Relaxed structures: P42/mnm V8N(100) on Fd-3m Ge(100)

2 cells of V8N(100) on 3 of Ge(100), with [001] along [001]; the film is strained by −2.1% and −4.2% in the plane and +3.7% along its normal. The learned potential PET-MAD placed the film on the substrate, for up to three pairs of terminations. DFT then relaxed up to 6 Å on each side of the interface, with the rest of the substrate held and the rest of the film rigid, and the same atoms of each slab alone.

The interface (48 Ge, 6 H, 6 N and 48 V atoms), relaxed in r2SCAN+rVV10:
108
Lattice="4.0008 4.0008 0 -8.0016 4.0008 0 0 0 50.4" pbc="T T F"
H -2.807 2.016 7.248
H 1.194 2.016 7.248
H -2.807 6.016 7.248
H -1.188 2.007 7.253
H -5.189 6.008 7.253
H -1.188 6.008 7.253
Ge -3.996 2.009 8.192
Ge 0.005 2.009 8.192
Ge -3.996 6.01 8.192
Ge 0.003 0.008 9.57
Ge -3.997 4.009 9.57
Ge 0.003 4.009 9.57
Ge -5.998 4.005 10.979
Ge -1.997 4.005 10.979
Ge 2.004 4.005 10.979
Ge -2 2.005 12.4
Ge 2.001 2.005 12.4
Ge -2 6.005 12.4
Ge -4.001 2 13.816
Ge 0 2 13.816
Ge -4.001 6.001 13.816
Ge 0 0 15.231
Ge -4.001 4.001 15.231
Ge 0 4.001 15.231
Ge -6.001 4.001 16.645
Ge -2 4.001 16.645
Ge 2 4.001 16.645
Ge -2 2 18.06
Ge 2 2 18.06
Ge -2 6.001 18.06
Ge -4.001 2 19.474
Ge 0 2 19.474
Ge -4.001 6.001 19.474
Ge 0 0 20.889
Ge -4.001 4.001 20.889
Ge 0 4.001 20.889
Ge -6.001 4.001 22.303
Ge -2 4.001 22.303
Ge 2 4.001 22.303
Ge -2 2 23.718
Ge 2 2 23.718
Ge -2 6.001 23.718
Ge 0.014 1.996 25.126
Ge -4.024 2.054 25.087
Ge -3.98 5.975 25.195
Ge 0.248 4.056 26.426
Ge -7.958 4.025 26.549
Ge -4.027 3.929 26.663
Ge -6.079 3.982 28.05
Ge 2.145 4.347 28.031
Ge -2.727 2.725 28.385
Ge -0.715 4.34 28.585
Ge -2.414 6.435 29.914
V -1.085 1.646 30.208
Ge -6.464 5.198 30.244
V 1.045 3.652 30.411
V 0.097 5.874 30.488
V -2.013 3.819 30.565
V -5.137 3.536 31.968
V -7.647 3.901 32.136
V -3.211 5.471 32.063
V -0.034 2.344 32.438
V -5.574 6.022 32.406
V 1.959 4.409 32.479
V -2.54 2.852 32.679
V -0.543 4.86 32.666
N -4.349 2.65 33.503
N -2.325 4.643 33.537
V -4.021 4.345 34.519
V -6.536 4.852 34.515
V -2.003 6.342 34.516
V -4.514 6.862 34.505
V -0.954 1.284 34.652
V 1.044 3.275 34.663
V -3.369 1.701 34.915
V -1.365 3.693 34.921
V -7.361 3.692 36.596
V -5.361 5.692 36.596
V -4.98 3.314 36.837
V -2.979 5.315 36.837
V 0.016 2.308 36.957
V -2.531 2.855 36.951
V 2.016 4.309 36.957
V -0.531 4.856 36.951
N -0.297 0.622 37.985
N 1.703 2.622 37.985
V -4.041 4.369 39.015
V -6.603 4.927 38.992
V -2.041 6.369 39.015
V -4.603 6.928 38.992
V -3.596 1.92 39.145
V -1.595 3.92 39.145
V -1.22 1.546 39.383
V 0.78 3.546 39.383
V -5.172 3.497 41.056
V -3.171 5.497 41.056
V -7.588 3.914 41.2
V -5.588 5.914 41.2
V -0.05 2.376 41.432
V -2.648 2.972 41.433
V 1.951 4.377 41.432
V -0.647 4.972 41.433
N -4.197 2.519 42.582
N -2.196 4.519 42.582
V -4.088 4.412 43.136
V -2.088 6.413 43.136
V -6.601 4.925 43.17
V -4.601 6.926 43.17

The strained slab of P42/mnm V8N(100) alone (6 N and 48 V atoms), relaxed in r2SCAN+rVV10:
54
Lattice="4.0008 4.0008 0 -8.0016 4.0008 0 0 0 25.92" pbc="T T F"
V -1.254 1.48 6.637
V -3.28 2.122 6.59
V 0.745 3.481 6.637
V -1.279 4.122 6.589
V -5.165 3.479 8.136
V -3.164 5.48 8.135
V -7.581 3.914 8.42
V -5.581 5.915 8.419
V -0.024 2.369 8.652
V 1.976 4.369 8.652
V -2.495 2.87 8.753
V -0.495 4.87 8.753
N -4.294 2.676 9.615
N -2.294 4.676 9.615
V -4.009 4.375 10.603
V -6.494 4.867 10.633
V -2.008 6.375 10.603
V -4.494 6.868 10.633
V -0.931 1.303 10.806
V 1.07 3.304 10.806
V -3.364 1.724 11.026
V -1.364 3.724 11.026
V -7.337 3.716 12.714
V -5.337 5.717 12.714
V -4.956 3.339 12.955
V -2.956 5.339 12.955
V 0.04 2.333 13.075
V -2.507 2.88 13.069
V 2.04 4.333 13.075
V -0.507 4.88 13.069
N -0.274 0.647 14.103
N 1.727 2.647 14.103
V -4.017 4.393 15.132
V -6.579 4.952 15.109
V -2.017 6.394 15.132
V -4.579 6.952 15.109
V -3.572 1.945 15.263
V -1.572 3.945 15.263
V -1.197 1.571 15.501
V 0.804 3.571 15.501
V -5.148 3.522 17.174
V -3.148 5.522 17.174
V -7.564 3.938 17.317
V -5.564 5.939 17.317
V -0.026 2.401 17.55
V 1.974 4.401 17.55
V -2.624 2.996 17.551
V -0.624 4.997 17.551
N -4.173 2.544 18.7
N -2.173 4.544 18.7
V -4.065 4.437 19.254
V -6.578 4.95 19.288
V -2.064 6.437 19.254
V -4.577 6.95 19.288

The interface (48 Ge, 6 H, 6 N and 48 V atoms), relaxed in r2SCAN+rVV10:
108
Lattice="4.0008 4.0008 0 -8.0016 4.0008 0 0 0 50.4" pbc="T T F"
H -2.807 2.016 7.378
H -1.188 2.007 7.383
H 1.194 2.016 7.378
H -5.189 6.008 7.383
H -2.807 6.016 7.378
H -1.188 6.008 7.383
Ge -3.996 2.009 8.322
Ge 0.005 2.009 8.322
Ge -3.996 6.01 8.322
Ge 0.003 0.008 9.7
Ge -3.997 4.009 9.7
Ge 0.003 4.009 9.7
Ge -5.998 4.005 11.109
Ge -1.997 4.005 11.109
Ge 2.004 4.005 11.109
Ge -2 2.005 12.53
Ge 2.001 2.005 12.53
Ge -2 6.005 12.53
Ge -4.001 2 13.947
Ge 0 2 13.947
Ge -4.001 6.001 13.947
Ge 0 0 15.361
Ge -4.001 4.001 15.361
Ge 0 4.001 15.361
Ge -6.001 4.001 16.776
Ge -2 4.001 16.776
Ge 2 4.001 16.776
Ge -2 2 18.19
Ge 2 2 18.19
Ge -2 6.001 18.19
Ge -4.001 2 19.605
Ge 0 2 19.605
Ge -4.001 6.001 19.605
Ge 0 0 21.019
Ge -4.001 4.001 21.019
Ge 0 4.001 21.019
Ge -6.001 4.001 22.433
Ge -2 4.001 22.433
Ge 2 4.001 22.433
Ge -2 2 23.848
Ge 2 2 23.848
Ge -2 6.001 23.848
Ge -3.995 5.992 25.243
Ge -0.005 2 25.253
Ge 0.004 5.991 25.288
Ge -3.98 7.99 26.639
Ge -3.995 4.023 26.678
Ge 0.007 3.966 26.702
Ge 2.053 3.92 28.08
Ge -6.008 4.021 28.09
Ge -2.008 4.016 28.124
Ge -2.251 1.921 29.42
Ge -1.642 6.058 29.502
Ge -5.935 5.955 29.607
V -2.074 3.988 31.072
V 0.036 5.961 31.336
V 0.385 3.564 31.462
V 0.702 1.157 31.615
V 2.845 3.195 31.643
V -4.719 4.72 31.746
V -1.626 1.584 31.793
V -2.69 6.699 31.789
N -2.91 4.889 32.54
N -4.935 2.933 32.63
V -0.691 2.699 33.721
V -3.233 3.243 33.662
V 1.28 4.673 33.737
V -1.255 5.223 33.653
V 1.742 2.246 33.81
V -0.267 0.242 33.865
V -5.864 3.859 34.045
V -3.857 5.849 34.003
V -1.883 1.873 35.769
V 0.123 3.864 35.756
V -4.263 2.254 35.98
V -2.261 4.256 35.966
V 0.752 1.229 36.127
V 2.75 3.229 36.12
V -4.695 4.691 36.087
V -2.699 6.683 36.09
N -0.94 0.922 37.133
N 1.061 2.922 37.133
V -0.628 2.607 38.16
V -3.173 3.153 38.169
V 1.373 4.607 38.16
V -1.173 5.153 38.169
V -5.618 3.602 38.275
V -3.618 5.603 38.275
V -5.999 5.983 38.502
V -3.998 7.983 38.502
V -2.029 4.011 40.225
V -0.028 6.011 40.225
V -1.617 1.598 40.437
V 0.384 3.599 40.437
V 0.846 1.135 40.532
V 2.847 3.136 40.532
V -4.628 4.606 40.579
V -2.628 6.606 40.579
N -4.983 2.962 41.674
N -2.983 4.962 41.674
V -3.157 3.138 42.417
V -1.157 5.138 42.417
V -0.208 0.187 42.614
V 1.793 2.188 42.614
V -0.662 2.642 42.561
V 1.339 4.643 42.561
V -5.91 3.888 43.036
V -3.909 5.888 43.036

The strained slab of P42/mnm V8N(100) alone (6 N and 48 V atoms), relaxed in r2SCAN+rVV10:
54
Lattice="4.0008 4.0008 0 -8.0016 4.0008 0 0 0 25.6" pbc="T T F"
V -1.97 3.95 6.886
V 0.031 5.95 6.886
V 0.784 1.208 7.331
V -1.624 1.611 7.311
V 2.784 3.208 7.331
V 0.376 3.612 7.311
V -4.754 4.745 7.511
V -2.754 6.745 7.511
N -4.897 2.885 8.222
N -2.896 4.886 8.222
V -3.219 3.205 9.312
V -1.218 5.205 9.312
V -0.701 2.69 9.408
V 1.3 4.69 9.408
V -0.256 0.252 9.52
V 1.744 2.252 9.52
V -5.834 3.83 9.689
V -3.834 5.83 9.689
V -1.869 1.862 11.436
V 0.131 3.863 11.436
V -4.252 2.243 11.64
V -2.252 4.244 11.64
V -4.684 4.676 11.749
V -2.684 6.676 11.749
V 0.766 1.223 11.795
V 2.766 3.223 11.795
N -0.926 0.913 12.802
N 1.074 2.914 12.802
V -0.614 2.599 13.83
V -3.16 3.145 13.838
V 1.386 4.599 13.83
V -1.159 5.145 13.838
V -5.605 3.594 13.944
V -3.604 5.594 13.944
V -5.985 5.974 14.171
V -3.985 7.975 14.171
V -2.015 4.002 15.894
V -0.015 6.003 15.894
V -1.603 1.59 16.106
V 0.397 3.59 16.106
V 0.86 1.127 16.201
V 2.86 3.128 16.201
V -4.614 4.598 16.248
V -2.614 6.598 16.248
N -4.97 2.954 17.343
N -2.969 4.954 17.343
V -3.144 3.129 18.087
V -1.143 5.13 18.087
V -0.648 2.634 18.23
V 1.352 4.634 18.23
V -0.194 0.179 18.283
V 1.806 2.179 18.283
V -5.896 3.88 18.705
V -3.896 5.88 18.705

The interface (48 Ge, 6 H, 6 N and 48 V atoms), relaxed in r2SCAN+rVV10:
108
Lattice="4.0008 4.0008 0 -8.0016 4.0008 0 0 0 50.4" pbc="T T F"
H -2.807 2.016 7.289
H -1.188 2.007 7.294
H 1.194 2.016 7.289
H -5.189 6.008 7.294
H -2.807 6.016 7.289
H -1.188 6.008 7.294
Ge -3.996 2.009 8.233
Ge 0.005 2.009 8.233
Ge -3.996 6.01 8.233
Ge 0.003 0.008 9.611
Ge -3.997 4.009 9.611
Ge 0.003 4.009 9.611
Ge -5.998 4.005 11.02
Ge -1.997 4.005 11.02
Ge 2.004 4.005 11.02
Ge -2 2.005 12.441
Ge 2.001 2.005 12.441
Ge -2 6.005 12.441
Ge -4.001 2 13.858
Ge 0 2 13.858
Ge -4.001 6.001 13.858
Ge 0 0 15.272
Ge -4.001 4.001 15.272
Ge 0 4.001 15.272
Ge -6.001 4.001 16.687
Ge -2 4.001 16.687
Ge 2 4.001 16.687
Ge -2 2 18.101
Ge 2 2 18.101
Ge -2 6.001 18.101
Ge -4.001 2 19.516
Ge 0 2 19.516
Ge -4.001 6.001 19.516
Ge 0 0 20.93
Ge -4.001 4.001 20.93
Ge 0 4.001 20.93
Ge -6.001 4.001 22.345
Ge -2 4.001 22.345
Ge 2 4.001 22.345
Ge -2 2 23.759
Ge 2 2 23.759
Ge -2 6.001 23.759
Ge -3.996 5.997 25.087
Ge 0.001 1.993 25.239
Ge -0.007 5.98 25.195
Ge -3.817 4.043 26.525
Ge -4.029 7.896 26.629
Ge -0.05 4.019 26.67
Ge 1.951 3.499 27.978
Ge -1.985 4.193 28.204
Ge -5.284 4.951 28.281
Ge -2.546 6.696 28.257
V -0.1 0.164 30.048
V 1.804 2.215 30.208
Ge -0.694 2.682 30.189
Ge 1.351 4.776 30.265
V -5.597 3.623 30.429
V -3.564 5.58 30.364
N -3.845 3.863 31.193
N -1.831 5.856 31.204
V 0.74 1.283 32.342
V -4.261 2.293 32.278
V 2.737 3.315 32.323
V 0.302 3.712 32.306
V -2.271 4.291 32.296
V -1.69 1.748 32.356
V -4.871 4.919 32.584
V -2.875 6.896 32.571
V -0.877 2.9 34.346
V 1.116 4.905 34.346
V -3.271 3.296 34.57
V -5.706 3.737 34.637
V -1.266 5.292 34.572
V -3.7 5.738 34.637
V -0.254 0.276 34.654
V 1.745 2.278 34.651
N 0.071 1.948 35.693
N 2.069 3.951 35.69
V -1.627 1.642 36.711
V -4.173 2.188 36.719
V 0.373 3.642 36.711
V -2.172 4.188 36.719
V -4.623 4.649 36.837
V -2.622 6.649 36.837
V 0.998 1.03 37.076
V 2.998 3.031 37.076
V -3.023 3.042 38.77
V -1.022 5.042 38.77
V -0.604 2.624 38.98
V 1.397 4.625 38.98
V -0.141 0.165 39.148
V 1.859 2.165 39.148
V -5.631 3.649 39.136
V -3.631 5.649 39.136
N -3.978 3.997 40.173
N -1.978 5.997 40.173
V -1.681 1.698 41.105
V -4.176 2.193 41.094
V 0.319 3.698 41.105
V -2.176 4.193 41.094
V 0.796 1.221 41.304
V 2.797 3.221 41.304
V -4.803 4.824 41.663
V -2.802 6.825 41.663
V -0.727 2.738 43.087
V -3.133 3.139 43.143
V 1.274 4.739 43.087
V -1.133 5.139 43.143

The strained slab of P42/mnm V8N(100) alone (6 N and 48 V atoms), relaxed in r2SCAN+rVV10:
54
Lattice="4.0008 4.0008 0 -8.0016 4.0008 0 0 0 25.92" pbc="T T F"
V -5.736 3.751 6.65
V -3.736 5.751 6.65
V -0.224 0.236 6.653
V 1.777 2.237 6.653
N -3.85 3.861 7.212
N -1.85 5.861 7.212
V -1.728 1.731 8.339
V -4.28 2.288 8.349
V 0.273 3.731 8.339
V -2.28 4.289 8.349
V 0.77 1.241 8.619
V 2.771 3.241 8.619
V -4.826 4.84 8.75
V -2.826 6.84 8.75
V -0.843 2.858 10.418
V 1.157 4.859 10.418
V -3.226 3.237 10.663
V -1.225 5.237 10.663
V -5.661 3.676 10.807
V -3.661 5.677 10.807
V -0.216 0.229 10.859
V 1.784 2.229 10.859
N 0.072 1.938 11.83
N 2.073 3.938 11.83
V -1.61 1.617 12.848
V 0.391 3.617 12.848
V -4.155 2.163 12.856
V -2.155 4.163 12.856
V -4.605 4.624 12.973
V -2.605 6.624 12.973
V -6.986 5.006 13.213
V -4.986 7.006 13.213
V -3.005 3.017 14.906
V -1.005 5.017 14.906
V -0.586 2.599 15.116
V 1.414 4.599 15.116
V -0.123 0.14 15.285
V 1.877 2.14 15.285
V -5.614 3.623 15.272
V -3.614 5.624 15.272
N -3.961 3.972 16.31
N -1.961 5.972 16.31
V -1.664 1.673 17.241
V -4.159 2.168 17.23
V 0.336 3.673 17.241
V -2.159 4.168 17.23
V 0.814 1.196 17.441
V 2.814 3.196 17.441
V -4.785 4.799 17.8
V -2.785 6.799 17.8
V -0.709 2.713 19.224
V 1.291 4.713 19.224
V -3.116 3.113 19.279
V -1.115 5.114 19.279
